Computed properties of Na3Ag3Sb2 (R-3m)

Na3Ag3Sb2 was derived from Cs3Ag3P2 (R-3m; itself a constructed crystal) by replacing P by Sb, then replacing Cs by Na.

The geometry is from r2SCAN (our DFT code, 500 eV cutoff) under symmetry constraints. Single-point runs followed with the hybrid HSE06 (our DFT code). Values from PBEsol (our DFT code) and r2SCAN+SOC (our DFT code) follow a separate relaxation.

Computing times, on virtual CPUs of a shared AMD EPYC server
Method | k-points | One run
r2SCAN (our DFT code) | 6×6×6 | 48 s on 1 CPU
PBEsol (our DFT code) | 6×6×6 | 25 s on 1 CPU
r2SCAN+SOC (our DFT code) | 6×6×6 | 57 s on 2 CPUs
DD-RSH-CAM (our DFT code) | 3×3×3 | 54 s on 1 CPU
HSE06 (our DFT code) | 3×3×3 | 46 s on 1 CPU
One run is the wall time to compute the 8-atom cell from scratch, at fixed geometry with those k-points, plus any analysis of its bands, orbitals and charges, which differs between methods. One run of DD-RSH-CAM (our DFT code) leaves out the run for its permittivity. Semilocal runs correct the energies, forces and stresses of HSE06 (our DFT code) for a coarse k-mesh, and a single run's time leaves them out.

The HSE06 k-mesh is coarse, which can put its gap about 0.05 eV off.

Band gap (eV): r2SCAN gives 0.58, HSE06 gives 0.72, PBEsol gives 0.14, r2SCAN+SOC gives 0.43
Formation energy (eV/atom): r2SCAN gives −0.334, PBEsol gives −0.243, r2SCAN+SOC gives −0.334
Volume per atom (Å³): r2SCAN gives 25.86, PBEsol gives 24.96, r2SCAN+SOC gives 25.82
Bulk modulus (GPa): PBEsol gives 30
Harmonic-mean hole mass (m_e): r2SCAN gives 0.29, HSE06 gives 0.31, r2SCAN+SOC gives 0.24
Shear modulus (GPa): PBEsol gives 14
Debye temperature from elasticity (K): PBEsol gives 186
Highest TO phonon at Γ (cm⁻¹): r2SCAN gives 219, PBEsol gives 224

In r2SCAN the gap is indirect; the valence edge is mainly Sb p; the conduction edge is mainly Na s and Ag p. OFR2 in the program VASP has no result, as its relaxation didn't settle in 14 steps.

At 0 K, r2SCAN finds no imaginary vibration at the zone centre.

The crystal is trigonal (R-3m). Its primitive cell in extended XYZ format, in Å:
8
Lattice="2.8501 1.6455 7.3519 -2.8501 1.6455 7.3519 0 -3.291 7.3519" pbc="T T T"
Sb 0 0 5.866
Sb 0 0 16.19
Ag 0 -1.645 3.676
Ag 1.425 0.823 3.676
Ag -1.425 0.823 3.676
Na 0 0 0
Na 0 0 9.101
Na 0 0 12.955